Relaxed structures: amorphous SiO2/HfO2 with an oxide layer of 75% Ac and 25% Zr

Each slab has the added oxide between SiO2 below and HfO2 above. Learned potentials melted, quenched and relaxed it. DFT then relaxed only its middle, for up to 12 steps.

A slab (Ac6Hf24O109Si24Zr2), relaxed in r2SCAN:
165
Lattice="10.5 0 0 0 10.5 0 0 0 30" pbc="T T F"
O 4.682 3.587 5.409
O 3.889 1.062 5.493
O 7.399 4.626 5.521
O 5.248 6.187 5.487
O 4.439 8.883 5.583
O 2.062 2.992 5.846
O 0.279 1.008 5.926
Si 5.783 4.693 5.904
Si 3.622 2.554 6.132
O 9.86 3.636 6.097
O 8.658 9.953 6.182
O 9.553 6.292 6.255
Si 5.192 7.603 6.281
Si 4.602 10.347 6.29
Si 0.587 2.57 6.418
Si 8.778 4.847 6.421
O 6.201 0.14 6.458
O 6.732 8.081 6.558
O 0.325 8.695 6.693
Si 10.162 10.208 6.723
Si 7.301 9.563 6.961
Si 10.303 7.266 7.347
O 5.727 4.439 7.497
O 4.367 7.405 7.652
O 3.867 2.398 7.752
O 4.069 10.345 7.836
O 0.714 2.523 8.033
O 8.222 4.952 7.968
O 1.017 6.368 7.963
O 10.142 0.188 8.277
O 9.318 7.638 8.591
O 7.586 9.566 8.563
Si 6.739 4.906 8.654
Si 4.22 1.172 8.778
Si 10.347 1.604 9.044
Si 4.479 6.776 9.125
O 8.843 2.225 9.232
O 5.934 6.12 9.321
O 3.171 5.853 9.389
Si 1.588 6.225 9.454
O 5.664 1.148 9.567
Si 8.453 8.564 9.572
O 6.81 3.812 9.811
O 3.159 1.093 10.002
O 0.745 4.95 9.975
O 4.39 8.078 10.081
O 1.194 7.546 10.31
Si 8.05 2.996 10.411
O 7.361 7.805 10.514
O 0.43 1.588 10.556
O 9.552 8.918 10.733
Si 6.155 0.969 11.121
O 9.002 4.025 11.199
Si 10.417 4.771 11.334
O 7.335 2.011 11.475
Si 0.117 7.893 11.514
Si 3.334 0.731 11.58
Si 3.948 8.177 11.637
O 6.794 10.062 11.556
Si 6.894 8.473 11.91
O 3.299 9.654 11.873
O 10.162 6.253 11.963
O 4.834 1.249 12.069
Si 0.711 2.062 12.116
O 0.891 3.733 12.141
O 3.062 6.973 12.075
O 2.236 1.529 12.441
O 5.393 8.082 12.444
O 0.439 8.476 12.926
O 10.142 1.67 13.201
O 7.719 7.989 13.207
Ac 2.773 5.269 13.613
O 5.006 6.027 14.41
Zr 6.324 7.55 14.714
O 0.484 4.465 14.824
Ac 10.122 7.044 14.79
O 2.011 7.075 14.915
O 5.227 9.077 15.198
Ac 9.328 2.402 15.322
Ac 5.488 1.041 15.364
O 6.363 3.306 15.506
O 3.357 4.251 15.858
O 7.09 6.1 15.912
O 8.39 8.604 15.92
Zr 5.336 4.86 16.099
O 7.666 0.664 16.428
Ac 3.02 8.671 16.415
O 10.222 0.093 16.623
Hf 1.436 4.348 16.585
O 3.787 0.633 16.731
Si 8.736 9.923 16.766
O 0.476 2.671 16.928
O 0.432 6.03 16.951
O 4.565 6.882 17.148
O 5.372 4.794 18.345
O 5.642 2.149 18.413
Ac 7.497 6.303 18.355
O 8.517 9.846 18.394
Hf 0.532 1.187 18.5
O 2.119 10.139 18.492
O 9.056 1.967 18.602
O 2.297 2.201 18.562
O 2.154 4.859 18.573
O 2.128 7.456 18.589
O 9.461 7.565 18.593
O 5.628 10.088 18.574
O 9.338 4.795 18.659
Hf 3.924 0.986 18.776
Hf 7.285 1.015 18.9
Hf 3.769 6.173 18.855
Hf 0.402 6.258 19.012
O 4.133 7.733 20.049
Hf 9.124 3.508 20.133
Hf 5.649 3.623 20.089
Hf 2.079 8.917 20.104
Hf 9.171 8.854 20.129
O 0.43 2.46 20.185
Hf 2.189 3.52 20.18
O 7.292 7.853 20.15
Hf 5.679 8.998 20.231
O 7.315 2.457 20.347
O 0.286 10.274 20.298
O 3.968 2.461 20.359
O 7.311 4.95 20.527
O 0.45 7.741 20.538
O 0.474 4.971 20.636
O 3.896 5.013 20.574
O 3.823 10.267 20.553
O 7.394 10.356 20.615
O 2.129 3.887 22.247
O 5.628 3.887 22.246
O 9.123 3.889 22.249
O 2.138 9.138 22.243
O 5.639 9.137 22.247
O 9.134 9.139 22.243
O 2.131 1.167 22.436
O 5.632 1.165 22.443
O 9.131 1.169 22.44
O 2.132 6.416 22.441
O 5.634 6.416 22.443
O 9.133 6.417 22.442
Hf 0.381 0.054 22.722
Hf 3.881 0.053 22.726
Hf 7.382 0.052 22.73
Hf 0.381 5.303 22.729
Hf 3.882 5.303 22.727
Hf 7.381 5.302 22.731
Hf 2.129 2.638 23.83
Hf 5.628 2.64 23.832
Hf 9.128 2.639 23.833
Hf 2.135 7.891 23.828
Hf 5.636 7.89 23.833
Hf 9.135 7.89 23.83
O 0.374 3.934 24.203
O 3.877 3.938 24.204
O 7.372 3.935 24.207
O 0.384 9.186 24.195
O 3.886 9.189 24.204
O 7.387 9.186 24.206
O 0.381 1.491 24.253
O 3.876 1.495 24.252
O 7.38 1.492 24.257
O 0.386 6.744 24.257
O 3.884 6.746 24.252
O 7.386 6.742 24.258

A slab (Ac6Hf24O109Si24Zr2), relaxed in r2SCAN:
165
Lattice="10.5 0 0 0 10.5 0 0 0 30" pbc="T T F"
O 6.951 3.549 5.336
O 6.337 0.711 5.406
O 4.456 2.57 5.707
O 8.089 6.135 5.662
O 9.718 8.455 5.719
Si 6.037 2.273 5.848
O 7.079 8.586 5.888
O 1.895 8.942 5.87
O 0.237 0.528 6.013
O 2.039 2.406 6.343
Si 7.242 4.876 6.309
Si 8.378 7.651 6.254
Si 0.393 9.435 6.312
Si 6.135 9.835 6.327
O 3.613 6.975 6.398
O 4.548 9.423 6.378
O 5.799 5.492 6.702
Si 3.227 8.515 6.725
O 9.952 2.892 6.834
Si 0.662 1.818 6.919
Si 3.451 2.865 6.962
O 3.433 4.455 7.245
Si 4.321 5.8 7.268
O 6.229 2.314 7.445
O 8.01 4.345 7.653
O 8.595 7.397 7.841
O 6.647 10.227 7.825
O 0.296 9.447 7.925
Si 8.977 3.139 8.117
O 2.76 8.645 8.299
Si 6.831 1.205 8.446
O 3.767 2.085 8.38
O 0.946 1.65 8.53
O 8.358 1.677 8.548
O 4.397 6.359 8.765
Si 1.286 8.733 8.987
O 0.512 7.299 9.163
Si 9.373 7.289 9.3
O 9.862 3.587 9.374
O 5.931 1.229 9.779
Si 4.524 2.018 9.818
Si 0.368 2.424 9.828
O 9.03 6.013 10.245
O 9.009 8.631 10.193
Si 4.493 6.902 10.313
O 1.658 3.107 10.516
O 4.877 3.449 10.492
O 1.357 9.36 10.462
O 3.503 8.111 10.665
O 5.938 7.476 10.83
O 3.541 1.288 10.922
O 10.136 1.431 10.859
O 4.032 5.696 11.3
Si 2.458 2.283 11.613
Si 2.198 8.454 11.565
Si 4.483 4.277 11.842
Si 9.069 8.694 11.813
Si 9.328 5.747 11.867
O 1.659 7.093 12.214
Si 6.139 8.188 12.325
Si 10.362 0.995 12.398
O 10.445 4.754 12.386
O 9.541 7.291 12.437
O 7.591 8.971 12.406
O 3.268 3.357 12.537
O 7.916 5.232 12.504
O 9.961 9.902 12.477
O 1.49 1.467 12.627
O 5.149 9.332 12.753
O 2.246 9.351 12.895
O 5.559 4.374 13.016
O 6.136 6.953 13.401
O 9.603 1.725 13.569
Si 6.724 5.434 13.557
Ac 3.796 0.285 13.944
Zr 1.862 7.51 14.22
Ac 1.052 3.91 14.338
O 2.704 5.765 14.613
Ac 8.475 0.032 15.046
O 6.936 5.113 15.106
O 3.218 8.681 15.157
O 0.303 7.16 15.426
O 2.499 1.862 15.533
O 0.006 10.455 16.066
O 4.762 0.279 16.194
O 10.316 3.098 16.178
Ac 4.469 5.476 16.326
O 5.395 3.297 16.715
Zr 0.936 1.466 16.809
O 5.419 7.722 16.78
O 7.975 1.56 16.895
Hf 3.848 9.101 16.992
O 7.573 9.379 16.998
O 2.645 3.844 17.131
Ac 8.029 4.006 17.118
Hf 4.03 1.995 17.22
O 8.67 6.606 17.292
Hf 0.208 7.259 17.421
O 2.109 7.922 17.555
O 2.603 0.277 17.719
Hf 7.085 7.578 17.936
Hf 7.359 0.38 18.331
O 6.188 5.732 18.502
O 5.557 1.229 18.621
O 0.493 5.59 18.637
O 0.714 2.283 18.749
O 10.134 8.748 18.72
Hf 2.007 4.052 18.989
O 4.336 8.692 18.964
O 3.457 2.62 19.233
O 7.194 9.01 19.489
O 3.395 5.406 19.553
O 8.786 0.668 19.687
O 8.916 3.82 19.791
Ac 1.989 9.332 19.75
Hf 5.197 5.508 20.244
O 8.493 6.935 20.201
Hf 10.035 2.079 20.353
Hf 9.877 5.499 20.406
Hf 4.801 1.834 20.464
Hf 9.236 8.751 20.463
Hf 5.334 9.221 20.526
O 3.772 0.137 20.704
O 5.758 3.709 20.881
O 0.816 3.89 20.883
O 0.448 7.429 20.936
O 0.548 0.339 20.965
O 6.287 0.449 21.001
O 5.76 7.286 20.991
O 4.688 2.071 22.573
O 9.939 2.07 22.567
O 4.688 5.57 22.574
O 9.939 5.571 22.568
O 4.689 9.07 22.573
O 9.94 9.07 22.569
O 1.966 2.065 22.769
O 7.214 2.066 22.769
O 1.966 5.566 22.767
O 7.215 5.567 22.768
O 1.967 9.066 22.765
O 7.217 9.065 22.769
Hf 0.854 0.316 23.052
Hf 6.104 0.315 23.058
Hf 0.854 3.816 23.052
Hf 6.102 3.816 23.057
Hf 0.854 7.316 23.051
Hf 6.103 7.316 23.057
Hf 3.439 2.064 24.158
Hf 8.691 2.065 24.152
Hf 3.438 5.565 24.157
Hf 8.69 5.565 24.154
Hf 3.439 9.064 24.156
Hf 8.691 9.064 24.155
O 4.735 0.317 24.53
O 9.986 0.319 24.525
O 4.735 3.817 24.531
O 9.986 3.817 24.524
O 4.734 7.318 24.531
O 9.987 7.318 24.526
O 2.294 0.315 24.58
O 7.546 0.315 24.581
O 2.294 3.816 24.579
O 7.546 3.816 24.579
O 2.293 7.315 24.579
O 7.545 7.315 24.582

A slab (Ac6Hf24O109Si24Zr2), relaxed in r2SCAN:
165
Lattice="10.5 0 0 0 10.5 0 0 0 30" pbc="T T F"
O 7.549 8.555 5.38
O 10.416 8.448 5.517
O 9.002 6.321 5.561
O 5.518 10.246 5.724
O 6.22 2.295 5.912
Si 8.935 7.883 5.921
O 3.552 1.296 6.021
O 8.865 1.651 6.105
O 2.268 9.375 6.133
O 0.997 1.225 6.25
O 2.024 6.709 6.174
O 0.493 4.634 6.32
Si 5.123 1.172 6.402
O 8.237 4.099 6.371
Si 1.264 8.144 6.42
Si 6.49 9.203 6.459
Si 7.66 2.62 6.624
Si 9.44 5.14 6.59
Si 2.34 0.419 6.656
Si 1.809 5.321 7.04
Si 10.136 1.412 7.075
O 3.163 4.462 7.342
O 5.609 8.139 7.314
O 8.773 8.165 7.53
O 7.305 10.165 7.507
O 9.89 0.076 7.953
O 5.156 1.197 8.04
O 0.75 8.021 7.97
O 10.246 2.674 8.103
O 9.471 5.821 8.067
O 7.465 2.416 8.228
Si 8.641 9.618 8.232
O 2.434 0.303 8.265
O 1.423 5.681 8.593
O 5.323 3.706 8.74
Si 4.047 4.688 8.734
O 4.529 6.225 8.746
Si 0.167 6.698 8.766
Si 5.025 7.752 8.79
Si 6.013 2.256 8.937
O 3.753 8.69 9.207
Si 2.908 10.023 9.61
Si 10.263 2.566 9.699
O 8.375 9.468 9.808
O 6.179 8.003 9.869
O 3.308 4.21 10.076
O 10.314 1.133 10.301
O 10.317 6.974 10.287
O 6.259 1.807 10.448
O 3.658 0.625 10.549
O 1.545 9.649 10.463
O 10.41 3.771 10.664
Si 7.297 8.716 10.809
Si 0.665 0.191 11.363
O 5.693 4.08 11.524
Si 4.054 4.216 11.548
O 8.089 7.52 11.543
O 8.183 3.083 11.65
Si 9.534 6.864 11.71
Si 6.594 2.74 11.769
O 6.679 9.652 11.924
Si 3.285 1.25 12.034
O 1.657 1.178 12.14
Si 9.55 3.811 12.177
O 3.521 2.841 12.251
O 9.261 5.387 12.258
O 3.662 5.542 12.257
O 10.119 10.082 12.398
O 10.435 7.593 12.816
O 6.233 2.031 13.141
O 3.955 0.416 13.186
O 10.274 3.181 13.409
Si 10.487 9.024 13.609
Zr 5.882 10.31 13.674
Ac 3.144 7.102 13.844
O 1.496 9.154 14.148
O 1.24 5.777 14.498
O 4.867 8.931 14.574
O 9.423 9.031 14.805
Ac 1.731 3.447 15.09
O 6.926 0.477 15.202
O 3.791 4.762 15.329
Ac 5.691 2.941 15.586
O 3.733 1.81 15.832
Ac 10.486 6.814 16.071
Ac 2.948 10.023 16.059
O 3.246 7.432 16.255
Ac 8.938 0.305 16.505
O 0.819 1.505 16.843
O 1.429 5.067 17.074
O 5.756 5.068 17.097
Zr 3.685 5.73 17.064
O 0.847 8.723 17.086
O 7.318 2.063 17.391
O 3.227 4.208 18.585
O 7.687 10.107 18.716
O 2.411 10.262 18.667
Hf 1.105 1.417 18.813
O 10.375 6.734 18.808
O 2.408 6.867 18.845
O 5.013 6.952 18.833
O 7.594 6.955 18.783
O 5.143 10.272 18.812
O 10.289 10.373 18.857
Hf 6.462 1.432 19.035
O 0.196 3.314 18.966
Hf 6.308 5.266 18.969
Hf 1.178 8.56 19.041
O 5.636 3.284 19.126
Hf 1.325 5.093 19.13
Hf 6.42 8.565 19.302
O 8.059 4.793 19.959
O 2.73 1.801 20.087
O 8.008 1.678 20.296
Hf 3.964 3.436 20.331
Hf 9.043 6.769 20.304
Hf 3.755 10.424 20.319
Hf 9.325 3.29 20.441
Hf 9.03 10.284 20.405
Hf 3.706 6.88 20.454
O 2.654 8.668 20.6
O 7.87 8.55 20.718
O 10.385 8.552 20.74
O 10.482 1.499 20.838
O 2.627 5.101 20.776
O 5.23 5.225 20.797
O 5.159 1.491 20.855
O 10.408 5.114 20.863
O 5.17 8.601 20.872
O 4.03 3.343 22.506
O 9.282 3.346 22.496
O 4.031 6.84 22.506
O 9.282 6.839 22.496
O 4.035 10.34 22.504
O 9.285 10.338 22.496
O 1.31 3.335 22.698
O 6.557 3.339 22.701
O 1.31 6.835 22.7
O 6.559 6.838 22.702
O 1.312 10.335 22.695
O 6.559 10.338 22.697
Hf 0.2 1.584 22.98
Hf 5.447 1.587 22.99
Hf 0.196 5.085 22.983
Hf 5.445 5.089 22.991
Hf 0.199 8.584 22.981
Hf 5.448 8.588 22.989
Hf 2.78 3.334 24.09
Hf 8.034 3.338 24.084
Hf 2.782 6.834 24.09
Hf 8.036 6.836 24.085
Hf 2.782 10.334 24.087
Hf 8.036 10.336 24.082
O 9.329 1.59 24.45
O 1.635 1.583 24.511
O 4.078 1.588 24.461
O 6.89 1.587 24.511
O 1.634 5.082 24.513
O 4.075 5.089 24.464
O 6.888 5.088 24.514
O 9.328 5.09 24.457
O 1.635 8.586 24.512
O 4.077 8.587 24.461
O 6.889 8.589 24.512
O 9.33 8.586 24.452

A slab (Ac6Hf24O109Si24Zr2), relaxed in r2SCAN:
165
Lattice="10.5 0 0 0 10.5 0 0 0 30" pbc="T T F"
O 5.884 4.93 5.348
O 6.747 2.186 5.434
O 7.482 9.965 5.501
O 4.007 6.961 5.633
O 6.456 7.503 5.646
O 4.28 2.982 5.797
O 2.08 8.963 5.841
O 2.395 1.121 5.916
Si 5.82 3.424 6.004
O 1.711 3.65 6
O 1.597 6.34 5.97
Si 5.43 6.338 6.076
Si 7.099 0.85 6.301
Si 2.645 7.499 6.322
Si 7.484 8.54 6.312
Si 2.865 2.581 6.437
O 9.919 5.189 6.42
O 8.898 7.745 6.359
Si 1.023 4.974 6.612
Si 1.762 10.338 6.671
O 0.201 0.15 7.001
O 5.765 0.5 7.201
Si 9.241 6.435 7.249
O 8.332 1.097 7.321
O 6.34 3.605 7.545
O 5.428 6.012 7.691
O 7.943 5.783 7.941
O 2.886 7.628 7.927
O 7.07 8.876 7.86
O 3.097 2.569 8.037
Si 9.657 0.679 8.131
O 2.472 10.2 8.115
O 1.308 4.886 8.214
Si 6.574 5.019 8.328
O 10.321 6.966 8.37
Si 6.027 9.979 8.451
Si 3.154 8.936 8.849
O 10.076 2.051 8.925
O 4.735 9.194 8.979
O 9.418 10.01 9.23
Si 0.56 5.847 9.266
O 6.644 0.299 9.661
Si 3.23 2.424 9.655
O 6.702 4.865 9.896
O 9.951 5.04 10.101
O 4.417 3.405 10.182
O 1.763 2.798 10.298
O 1.497 6.549 10.335
O 2.51 8.845 10.345
O 3.599 1.011 10.427
Si 0.283 2.149 10.402
Si 9.664 10.023 10.839
O 0.3 0.671 11.063
Si 1.444 7.94 11.149
Si 6.78 0.588 11.23
O 10.452 8.651 11.28
O 6.655 2.22 11.361
Si 6.876 5.516 11.372
Si 5.335 3.195 11.543
O 10.009 2.984 11.569
Si 9.769 4.593 11.637
O 8.249 10.413 11.6
O 6.762 7.034 11.697
Si 3.978 0.824 12.041
O 5.46 0.043 12.065
O 8.289 4.978 12.091
O 5.741 4.614 12.156
O 4.345 2.377 12.563
O 0.442 5.107 12.641
O 1.865 7.489 12.647
O 2.85 0.42 13.079
Si 1.34 6.186 13.582
Ac 1.454 2.767 13.99
O 2.555 5.288 14.133
Ac 6.97 6.762 14.239
O 10.162 0.914 14.268
O 0.418 6.85 14.667
Ac 1.243 9.392 14.738
O 5.754 4.553 14.98
O 4.926 7.07 15.415
O 8.348 5.291 15.542
O 3.454 9.53 15.678
Ac 4.744 1.085 15.761
O 3.017 3.262 15.845
Hf 4.005 5.231 15.803
O 8.091 8.197 15.752
O 0.178 3.152 15.933
Hf 9.572 1.47 16.024
O 7.632 2.221 16.027
O 1.194 0.847 16.446
Hf 7.117 4.085 16.434
O 0.478 8.473 16.744
O 5.901 9.91 16.797
Hf 4.27 8.241 16.977
Ac 10.146 6.124 17.078
O 3.185 6.46 17.155
O 9.187 0.005 17.399
O 5.254 4.524 17.45
Zr 7.669 9.061 17.374
Zr 1.928 2.527 17.509
O 3.704 1.491 17.79
O 8.149 4.603 18.126
O 5.958 7.899 18.243
O 0.79 4.108 18.345
Hf 0.746 9.543 18.319
O 2.823 8.999 18.425
O 8.665 7.686 18.611
O 1.163 1.044 18.966
O 3.067 3.597 19.355
Hf 4.736 4.561 19.36
O 0.742 7.761 19.403
O 6.285 3.5 20.021
Hf 8.135 4.393 20.045
O 4.395 6.414 20.014
O 9.893 9.805 20.041
Ac 3.69 0.749 20.107
Hf 2.705 7.825 20.201
Hf 1.015 4.337 20.298
O 9.81 5.632 20.289
Hf 5.991 7.784 20.252
O 9.391 2.797 20.38
Hf 9.357 7.792 20.433
O 4.462 9.011 20.48
Hf 10.468 1.143 20.572
O 7.257 6.144 20.829
O 7.467 9.029 20.818
O 1.981 5.959 20.912
O 1.97 9.6 20.946
O 1.581 2.426 21.001
O 5.733 0.748 22.528
O 0.481 0.751 22.526
O 0.478 4.238 22.537
O 5.729 4.237 22.53
O 0.48 7.737 22.526
O 5.731 7.738 22.524
O 3.006 0.741 22.717
O 8.256 0.744 22.725
O 3.002 4.237 22.73
O 8.254 4.241 22.733
O 3.002 7.735 22.715
O 8.253 7.742 22.721
Hf 1.886 2.488 23.016
Hf 7.138 2.492 23.018
Hf 1.886 5.985 23.015
Hf 7.138 5.99 23.013
Hf 1.89 9.489 23.003
Hf 7.141 9.492 23.012
Hf 4.472 0.738 24.108
Hf 9.725 0.742 24.111
Hf 4.473 4.236 24.113
Hf 9.722 4.24 24.12
Hf 4.471 7.735 24.103
Hf 9.722 7.741 24.108
O 0.514 2.488 24.49
O 3.322 2.484 24.542
O 5.762 2.49 24.488
O 8.574 2.49 24.547
O 0.512 5.993 24.487
O 3.324 5.991 24.539
O 5.762 5.989 24.48
O 8.572 5.996 24.541
O 0.514 9.492 24.471
O 3.323 9.486 24.529
O 5.761 9.489 24.475
O 8.575 9.491 24.539

A slab (Ac6Hf24O109Si24Zr2), relaxed in r2SCAN:
165
Lattice="10.5 0 0 0 10.5 0 0 0 30" pbc="T T F"
O 0.84 8.941 5.363
O 9.098 7.178 5.605
O 3.725 9.862 5.626
O 5.346 7.885 5.682
O 6.382 10.398 5.817
O 1.665 0.791 5.93
O 8.989 4.465 5.868
O 8.192 1.866 6.023
O 2.261 3.598 6.094
O 4.191 5.452 6.058
O 6.791 5.821 6.083
Si 9.937 8.491 6.142
Si 2.143 9.735 6.067
Si 5.168 9.394 6.25
O 8.937 9.77 6.232
Si 8.383 5.905 6.352
Si 7.77 0.373 6.531
Si 5.375 6.476 6.481
Si 1.586 2.216 6.692
Si 9.028 3.075 6.719
O 0.037 2.566 6.898
Si 2.922 4.879 6.886
O 1.899 6.135 7.125
O 2.336 8.826 7.428
O 10.449 7.977 7.596
Si 1.474 7.513 7.905
O 5.347 9.317 7.878
O 8.534 5.994 7.977
O 7.542 0.557 8.126
O 2.355 1.893 8.078
O 5.153 6.781 8.078
O 8.458 3.424 8.217
O 3.437 4.273 8.317
Si 5.214 8.133 8.993
Si 2.932 2.97 9.132
Si 8.52 4.809 9.088
O 1.559 7.402 9.491
Si 7.097 10.29 9.546
O 6.675 8.637 9.65
O 10.042 4.989 9.672
O 1.675 3.438 10.033
O 3.981 7.863 9.978
O 5.852 0.667 10.078
O 4.028 2.469 10.225
O 7.398 5.023 10.19
O 0.597 10.303 10.377
O 3.29 10.494 10.412
Ac 9.773 8.409 10.629
O 8.321 10.374 10.562
Si 0.719 4.571 10.697
Si 4.474 0.997 10.818
Si 2.666 7.238 10.904
O 1.759 5.758 11.174
Si 1.921 10.161 11.231
O 1.934 8.546 11.668
Si 7.587 5.567 11.755
O 8.986 6.388 11.905
O 0.126 3.841 12
O 6.311 6.513 12.042
O 3.726 6.746 12.139
O 4.706 1.029 12.433
O 5.28 8.976 12.365
O 1.964 0.7 12.501
Ac 8.476 1.746 12.555
O 7.757 4.268 12.674
Si 5.114 7.385 12.68
Ac 2.605 3.674 13.136
Si 5.478 10.316 13.319
O 6.966 0.274 13.475
O 10.07 0.408 13.529
Zr 9.684 4.963 13.709
Si 1.096 0.666 13.931
O 1.125 5.156 14.175
O 5.192 7.288 14.308
O 1.305 2.168 14.591
O 9.198 3.171 14.661
O 8.929 6.351 14.733
O 4.816 9.886 14.764
O 1.744 10.06 14.858
O 3.77 4.5 14.989
Si 4.636 8.38 15.415
O 5.239 2.315 15.637
O 3.11 8.096 15.805
Si 4.734 3.758 16.069
Hf 10.313 2.605 16.201
Ac 2.097 5.926 16.364
Ac 7.492 6.609 16.474
O 5.836 4.838 16.643
O 5.562 8.159 16.712
O 0.265 4.396 16.835
Zr 1.757 9.528 16.774
O 0.477 0.785 16.9
O 0.552 8.025 16.976
O 3.847 3.587 17.487
Ac 5.069 1.041 17.725
O 9.235 2.569 17.976
O 3.518 9.519 18.151
O 9.072 6.296 18.502
O 3.817 6.372 18.512
O 6.26 2.927 18.667
O 1.131 6.134 18.744
O 6.38 6.383 18.722
O 6.336 9.685 18.687
O 9.132 9.694 18.671
O 1.1 2.749 18.795
Hf 5.144 4.669 18.786
O 1.108 9.752 18.835
Hf 10.314 0.952 18.923
Hf 10.355 4.453 18.905
Hf 5.05 8.084 18.887
Hf 10.304 7.989 19.009
O 3.532 1.152 19.824
O 3.587 4.41 20.143
Hf 7.482 2.696 20.22
O 8.778 4.369 20.168
Hf 2.506 6.279 20.199
Hf 7.736 6.251 20.231
Hf 7.656 9.794 20.181
Hf 2.568 9.874 20.182
O 8.805 1.143 20.25
Hf 2.407 2.757 20.274
O 3.619 8.116 20.377
O 8.825 7.965 20.457
O 6.274 4.591 20.644
O 1.083 7.93 20.633
O 6.291 8.012 20.645
O 1.079 0.986 20.684
O 6.352 1.005 20.705
O 1.05 4.524 20.678
O 2.218 2.76 22.323
O 7.466 2.771 22.315
O 2.22 6.266 22.322
O 7.47 6.257 22.314
O 2.216 9.763 22.322
O 7.464 9.759 22.314
O 4.94 2.765 22.509
O 10.192 2.765 22.509
O 4.943 6.263 22.507
O 10.195 6.266 22.514
O 4.939 9.765 22.51
O 10.19 9.765 22.509
Hf 0.809 1.014 22.805
Hf 6.056 1.014 22.797
Hf 0.812 4.514 22.805
Hf 6.063 4.514 22.8
Hf 0.811 8.015 22.807
Hf 6.058 8.014 22.797
Hf 3.478 2.762 23.905
Hf 8.725 2.764 23.898
Hf 3.48 6.262 23.903
Hf 8.724 6.261 23.901
Hf 3.474 9.762 23.906
Hf 8.723 9.762 23.898
O 2.183 1.013 24.277
O 4.626 1.014 24.329
O 7.433 1.015 24.263
O 9.873 1.014 24.327
O 2.188 4.515 24.275
O 4.63 4.513 24.327
O 7.436 4.516 24.276
O 9.877 4.512 24.329
O 2.186 8.015 24.278
O 4.628 8.012 24.326
O 7.434 8.011 24.266
O 9.875 8.015 24.33
